Relaxed surfaces of Pt8Y8O27 (P-4m2)

Miller indices refer to the conventional cell with roughly a = 7.2 Å, c = 10.2 Å. A slab's termination, or an adsorbate's site, needn't be the most stable one. Unless it was free, the lattice is the bulk crystal's, which may come from another functional.

A (101) slab (54 O, 16 Pt and 16 Y atoms, net moment 4 μB), relaxed in r2SCAN with the first 37 atoms held:
86
Lattice="7.206 0 0 0 12.4799 0 0 0 25.6294" pbc="T T F"
O 1.56 0.892 10.989
O 5.646 0.892 10.989
O 3.603 4.439 10.992
O 2.045 7.144 10.995
O 5.161 7.144 10.995
O 0 10.678 10.992
Pt 0 2.07 11.524
Y 3.603 2.085 11.545
Pt 1.801 5.206 11.535
Pt 5.405 5.206 11.535
Y 0 8.313 11.475
Pt 3.603 8.318 11.537
Pt 1.795 11.434 11.527
Pt 5.411 11.434 11.527
O 1.552 3.262 12.061
O 5.654 3.262 12.061
O 0 5.999 12.096
O 2.013 9.48 12.092
O 5.193 9.48 12.092
O 3.603 12.186 12.059
O 0 1.797 13.537
O 2.045 5.343 13.542
O 5.161 5.343 13.542
O 3.603 8.038 13.538
O 1.56 11.573 13.533
O 5.646 11.573 13.533
O 3.603 2.078 13.736
Y 3.603 0.015 14.472
Y 1.81 3.106 14.463
Y 5.396 3.106 14.463
Y 0 6.185 14.485
Pt 3.603 6.245 14.468
Y 1.843 9.387 14.492
Y 5.363 9.387 14.492
Pt 0 12.47 14.466
O 0 4.167 15.214
O 3.603 10.388 15.2
O 1.636 3.168 7.737
O 5.57 3.168 7.737
O 3.603 12.362 7.746
O 0 6.025 7.764
O 3.603 6.247 7.827
O 1.935 9.487 7.761
O 5.271 9.487 7.761
Y 3.603 4.204 8.469
Y 1.818 7.239 8.484
Y 5.388 7.239 8.484
Y 1.929 1.148 8.609
Y 5.277 1.148 8.609
Pt 0 4.138 8.623
Y 0 10.213 8.623
Pt 3.603 10.426 8.618
O 3.603 2.116 9.399
O 0 8.285 9.439
O 0 2.277 9.523
O 1.989 11.345 9.518
O 5.218 11.345 9.518
O 1.56 5.042 9.562
O 5.646 5.042 9.562
O 3.603 8.623 9.559
O 1.937 7.212 15.207
O 5.269 7.212 15.207
O 0 10.566 15.22
O 1.559 0.88 15.351
O 5.647 0.88 15.351
O 3.603 4.435 15.368
O 3.603 0.267 16.871
O 2.008 3.015 16.855
O 5.198 3.015 16.855
O 0 6.51 16.878
O 1.576 9.252 16.866
O 5.63 9.252 16.866
Pt 3.603 4.257 17.343
Pt 1.751 1.026 17.405
Pt 5.455 1.026 17.405
Y 0 4.181 17.428
Pt 1.84 7.287 17.415
Pt 5.366 7.287 17.415
Pt 0 10.465 17.405
Y 3.603 10.412 17.474
O 2.085 5.37 17.937
O 5.121 5.37 17.937
O 3.603 8.069 17.941
O 0 1.773 17.987
O 1.542 11.606 17.971
O 5.664 11.606 17.971

A (101) slab (54 O, 16 Pt and 16 Y atoms, net moment 4.1 μB), relaxed in r2SCAN with the first 37 atoms held:
86
Lattice="7.206 0 0 0 12.4799 0 0 0 25.6073" pbc="T T F"
O 3.603 6.239 10.397
Pt 0 4.151 11.127
Y 3.603 4.175 11.133
Y 1.81 7.267 11.124
Y 5.396 7.267 11.124
Y 0 10.345 11.146
Pt 3.603 10.406 11.129
Y 1.843 1.068 11.153
Y 5.363 1.068 11.153
O 3.603 2.069 11.861
O 0 8.328 11.875
O 0 2.317 12.037
O 2.013 11.316 12.04
O 5.193 11.316 12.04
O 1.552 5.054 12.072
O 5.654 5.054 12.072
O 3.603 8.61 12.074
O 1.56 0.892 13.533
O 5.646 0.892 13.533
O 3.603 4.439 13.537
O 2.045 7.144 13.54
O 5.161 7.144 13.54
O 0 10.678 13.536
Y 0 8.313 14.019
Pt 0 2.07 14.068
Y 3.603 2.085 14.089
Pt 1.801 5.206 14.08
Pt 5.405 5.206 14.08
Pt 3.603 8.318 14.082
Pt 1.795 11.434 14.071
Pt 5.411 11.434 14.071
O 1.552 3.262 14.605
O 5.654 3.262 14.605
O 0 5.999 14.64
O 2.013 9.48 14.637
O 5.193 9.48 14.637
O 3.603 12.186 14.603
O 0 2.38 7.521
O 2.091 11.309 7.482
O 5.115 11.309 7.482
O 1.554 5.01 7.632
O 5.653 5.01 7.632
O 3.603 8.632 7.594
Y 0 0.007 7.728
Pt 1.735 3.104 8.196
Pt 5.471 3.104 8.196
Pt 0 6.174 8.187
Y 3.603 6.225 8.182
Pt 1.856 9.434 8.164
Pt 5.35 9.434 8.164
Pt 3.603 12.393 8.176
O 1.573 7.433 8.71
O 5.633 7.433 8.71
O 0 10.353 8.743
O 1.858 1.045 8.781
O 5.348 1.045 8.781
O 3.603 3.85 8.754
O 1.556 3.235 10.265
O 5.65 3.235 10.265
O 0 5.952 10.267
O 2.033 9.517 10.269
O 5.173 9.517 10.269
O 3.603 12.218 10.272
O 0 1.79 16.038
O 2.065 5.313 16.043
O 5.141 5.313 16.043
O 3.603 8.063 16.03
O 1.577 11.584 16.02
O 5.629 11.584 16.02
O 3.603 2.074 16.224
Pt 3.603 6.254 16.921
Pt 0 12.468 16.938
Y 3.603 0.046 17.083
Y 1.824 3.098 17.106
Y 5.382 3.098 17.106
Y 0 6.076 17.146
Y 1.905 9.441 17.14
Y 5.301 9.441 17.14
O 1.811 7.283 17.665
O 5.395 7.283 17.665
O 0 10.427 17.688
O 1.598 0.89 17.848
O 5.608 0.89 17.848
O 0 4.105 17.787
O 3.603 4.39 17.852
O 3.603 10.439 17.851

A (100) slab (54 O, 16 Pt and 16 Y atoms, net moment 3.6 μB), relaxed in r2SCAN with the first 31 atoms held:
86
Lattice="7.206 0 0 0 10.1893 0 0 0 29.7121" pbc="T T F"
O 3.603 0 13.298
Y 1.81 1.259 13.298
Y 5.396 1.259 13.298
O 0 2.559 13.298
O 3.603 2.905 13.298
O 0 5.437 13.298
Pt 1.795 6.364 13.298
Pt 5.411 6.364 13.298
O 3.603 7.285 13.298
O 0 9.846 13.298
O 2.013 5.095 14.888
O 5.193 5.095 14.888
O 1.56 7.635 14.856
O 5.646 7.635 14.856
Y 0 3.785 15.058
Pt 3.603 3.825 15.106
Pt 0 8.906 15.099
Y 3.603 8.93 15.09
O 1.552 0 15.349
O 5.654 0 15.349
O 2.045 2.554 15.341
O 5.161 2.554 15.341
O 3.603 0.344 16.901
Pt 1.801 1.283 16.901
Pt 5.405 1.283 16.901
O 0 2.255 16.901
O 3.603 4.752 16.901
Y 1.843 6.404 16.901
Y 5.363 6.404 16.901
O 3.603 7.63 16.901
O 0 7.935 16.901
O 5.578 0.324 7.827
O 1.975 2.205 7.826
O 1.713 4.924 7.872
O 5.317 7.8 7.879
Y 0.083 3.505 8.009
Y 3.686 9.218 8.017
O 5.034 2.82 8.34
Pt 3.252 3.676 8.295
Pt 6.856 9.046 8.299
O 1.43 9.903 8.34
Pt 1.783 1.199 9.64
Pt 5.385 1.335 9.639
O 7.001 4.982 9.621
O 3.398 7.745 9.629
O 3.611 0.395 9.721
O 0.008 2.14 9.716
O 3.818 4.944 9.721
Y 1.803 6.187 9.709
Y 5.402 6.534 9.711
O 0.212 7.782 9.728
O 2.067 2.574 11.191
O 5.67 10.147 11.192
O 1.557 0.006 11.279
O 5.16 2.526 11.278
Pt 3.634 3.849 11.499
Y 7.168 3.811 11.478
Pt 0.031 8.877 11.504
Y 3.565 8.91 11.495
O 2.047 5.091 11.739
O 5.651 7.631 11.742
O 5.186 5.077 11.808
O 1.582 7.643 11.808
O 2.025 2.548 18.444
O 5.163 2.528 18.441
O 1.574 10.175 18.419
O 5.651 10.184 18.416
Pt 3.606 3.766 18.696
Pt 0.009 8.946 18.719
O 5.216 5.009 18.828
O 2.033 5.105 18.869
O 1.515 7.59 18.923
O 5.666 7.694 18.929
Y 3.57 8.878 18.886
Y 0.021 3.801 19.022
Y 1.822 1.245 20.385
Y 5.391 1.235 20.374
Pt 5.44 6.383 20.426
O 3.623 7.156 20.383
O 3.602 0.005 20.542
O 3.613 2.806 20.468
O 0.011 5.551 20.488
O 0.006 9.908 20.469
O 0.001 2.491 20.595
Pt 1.832 6.34 20.565
O 1.881 6.312 22.314

A (102) slab (81 O, 24 Pt and 24 Y atoms, net moment 8 μB), relaxed in r2SCAN with the first 51 atoms held:
129
Lattice="7.206 0 0 0 17.6502 0 0 0 27.7814" pbc="T T F"
O 1.56 11.96 11.81
O 5.646 11.96 11.81
O 1.552 16.381 11.811
O 5.654 16.381 11.811
Pt 1.801 0.739 11.964
Pt 5.405 0.739 11.964
Y 1.843 9.579 11.985
Y 5.363 9.579 11.985
O 2.045 2.746 12.1
O 5.161 2.746 12.1
O 2.013 7.18 12.078
O 5.193 7.18 12.078
O 0 14.508 12.715
O 0 1.3 12.757
Y 0 3.688 12.943
Pt 3.603 3.672 13.003
O 3.603 10.287 12.986
Pt 0 12.494 12.988
Y 3.603 12.516 13.002
O 3.603 14.706 12.996
O 0 10.463 13.235
O 0 6.079 13.275
O 2.045 0.199 13.901
O 5.161 0.199 13.901
O 2.013 4.583 13.914
O 5.193 4.583 13.914
Pt 1.795 6.614 14.032
Pt 5.411 6.614 14.032
Y 1.81 15.433 14.024
Y 5.396 15.433 14.024
O 1.56 8.62 14.171
O 5.646 8.62 14.171
O 1.552 13.031 14.18
O 5.654 13.031 14.18
O 3.603 2.742 14.796
O 3.603 7.146 14.784
Y 0 0.678 15.071
Pt 3.603 0.741 15.076
Pt 0 9.553 15.068
Y 3.603 9.559 15.093
O 0 16.184 15.086
O 3.603 11.963 15.356
O 3.603 16.383 15.367
O 1.56 6.076 15.97
O 5.646 6.076 15.97
O 1.552 10.497 15.971
O 5.654 10.497 15.971
Y 1.843 3.695 16.145
Y 5.363 3.695 16.145
Pt 1.801 12.505 16.124
Pt 5.405 12.505 16.124
O 2.018 9.218 7.403
O 5.188 9.218 7.403
O 1.623 0.062 7.716
O 5.583 0.062 7.716
O 2.098 13.288 8.016
O 5.108 13.288 8.016
Y 1.749 15.446 8.07
Y 5.457 15.446 8.07
Pt 2.086 7.578 8.354
Pt 5.12 7.578 8.354
Pt 3.603 9.911 8.456
Y 3.603 0.761 8.689
O 0 2.758 8.675
O 3.603 2.913 8.824
Y 0 9.908 8.767
O 3.603 16.077 8.816
Pt 0 0.712 8.857
O 0 12.047 9.202
O 0 16.329 9.16
O 2.101 10.632 9.595
O 5.105 10.632 9.595
O 2.029 6.126 9.665
O 5.177 6.126 9.665
Y 1.8 3.566 9.821
Y 5.406 3.566 9.821
Pt 1.806 12.601 9.849
Pt 5.4 12.601 9.849
O 1.567 1.24 10.042
O 5.639 1.24 10.042
O 1.567 14.569 10.146
O 5.639 14.569 10.146
O 3.603 13.091 10.624
O 0 8.907 10.748
O 3.603 8.618 10.832
O 0 4.431 10.99
Pt 3.603 6.629 10.976
Y 0 6.673 10.985
Pt 0 15.46 10.973
Y 3.603 15.466 10.964
O 3.603 0.209 11.206
O 3.603 4.594 11.204
O 1.966 1.327 16.111
O 5.24 1.327 16.111
O 2.046 14.499 16.24
O 5.16 14.499 16.24
O 0 8.61 16.831
O 0 13.113 16.838
O 0 4.527 17.062
Pt 0 6.592 17.087
O 3.603 8.711 17.075
O 3.603 4.226 17.215
Pt 3.603 15.382 17.175
Y 0 15.517 17.155
O 0 0.171 17.346
Y 3.603 6.535 17.424
O 2.029 16.316 18.036
O 5.177 16.316 18.036
Pt 1.858 0.644 18.09
Pt 5.348 0.644 18.09
O 1.771 12.05 18.134
O 5.435 12.05 18.134
O 1.484 2.63 18.233
O 5.722 2.63 18.233
Y 1.784 9.344 18.183
Y 5.422 9.344 18.183
O 1.554 7.148 18.292
O 5.652 7.148 18.292
Pt 3.603 12.286 18.717
O 3.603 14.185 18.731
O 3.603 1.092 18.885
O 3.603 10.347 19.129
Y 0 12.189 19.218
O 0 10.196 19.316
Y 3.603 3.461 19.396
O 3.603 5.666 19.523
Pt 0 3.102 19.565
O 1.498 3.465 20.576
O 5.708 3.465 20.576
